Relaxed point defects in Y5NaW12O32 (P2/m)

Each is one defect in a periodic cell, named by the atoms that it adds and removes. Nearby atoms may have rearranged, and its site needn't be the most stable one. Unless it was free, the lattice is the bulk crystal's, which may come from another functional.

One W vacancy (Na2O64W23Y10), relaxed in r2SCAN:
99
Lattice="10.0715 -5.82 -0.0204 -20.1429 0 0.0409 -6.7338 0 -10.7755" pbc="T T T"
Na -21.806 -2.893 -10.701
O -15.082 -5.803 -9.353
O -17.628 -4.354 -9.263
O -7.465 -4.293 -9.285
O -2.569 -4.387 -9.234
O -10.073 -2.804 -9.193
O -17.634 -1.487 -9.234
O -12.607 -1.422 -9.216
O -7.529 -1.388 -9.214
O -15.107 -0.018 -9.249
O -20.136 -2.951 -9.119
O 0.017 -5.813 -8.999
O -12.506 -4.255 -9.049
O -15.09 -2.95 -9.016
O -5.086 -2.845 -9.025
O -20.309 -0.232 -9.019
O -22.671 -1.526 -8.848
W -6.983 -3.002 -8.23
W -9.228 -1.701 -8.219
W -1.913 -5.804 -8.095
W -11.749 -5.708 -8.083
W -14.198 -4.572 -8.114
W -4.102 -4.557 -8.075
W 0.974 -4.201 -8.084
W -16.976 -2.93 -8.063
W -14.151 -1.286 -8.077
W -4.198 -1.268 -8.121
W -19.165 -1.663 -7.988
O 1.546 -5.79 -6.86
O -0.778 -4.479 -6.861
O -15.833 -4.293 -6.874
O -5.889 -4.23 -6.908
O -3.552 -2.953 -6.857
O -13.573 -2.936 -6.851
O -15.878 -1.594 -6.86
O -5.765 -1.517 -6.879
O -10.83 -1.358 -6.866
O -8.316 -2.799 -6.841
O -20.875 -1.402 -6.799
O -11.059 -4.604 -6.727
O -23.376 -0.159 -6.718
O -18.583 -0.231 -6.706
O -18.388 -2.975 -6.593
O -13.451 -0.012 -6.621
Y 3.318 -5.814 -5.625
Y -11.746 -2.903 -5.6
Y -1.709 -2.91 -5.636
Y -16.815 -0.012 -5.606
Y -0.002 -5.811 -5.175
Y -5.084 -2.915 -5.156
Y -15.122 -2.901 -5.121
Y -20.113 -0.021 -5.14
O 6.68 -5.786 -4.183
O -3.369 -5.809 -4.125
O -8.401 -2.907 -4.135
O 1.657 -2.894 -4.115
O 1.781 -5.807 -3.894
O -5.97 -4.471 -3.898
O 4.082 -4.456 -3.935
O -10.953 -4.233 -3.874
O -0.904 -4.239 -3.9
O -13.298 -2.886 -3.901
O -3.255 -2.901 -3.919
O -10.965 -1.554 -3.878
O -0.906 -1.57 -3.899
O -16.041 -1.348 -3.872
O -5.981 -1.335 -3.919
O -8.271 -5.807 -3.838
W -4.827 -5.813 -2.662
W 5.239 -5.798 -2.7
W -12.717 -4.53 -2.685
W -2.65 -4.532 -2.681
W -7.659 -4.17 -2.67
W 2.396 -4.165 -2.673
W -9.871 -2.903 -2.688
W 0.188 -2.899 -2.687
W -7.663 -1.634 -2.675
W -12.712 -1.257 -2.658
W -2.656 -1.258 -2.717
W -17.74 -1.631 -2.63
O 3.34 -5.811 -1.79
O -11.75 -2.902 -1.755
O -1.701 -2.886 -1.777
O -6.725 -5.809 -1.744
O 5.882 -4.365 -1.574
O -4.196 -1.413 -1.558
O -1.707 -5.802 -1.493
O 8.349 -5.81 -1.541
O -4.194 -4.375 -1.532
O -9.228 -4.328 -1.476
O 0.824 -4.344 -1.488
O -6.736 -2.894 -1.543
O 3.329 -2.904 -1.541
O -9.229 -1.462 -1.485
O 0.829 -1.466 -1.482
O -14.257 -1.426 -1.51
Y -10.125 -5.792 -0.03
Na -5.02 -2.876 -0.004
Y -10.092 -0.033 0.019
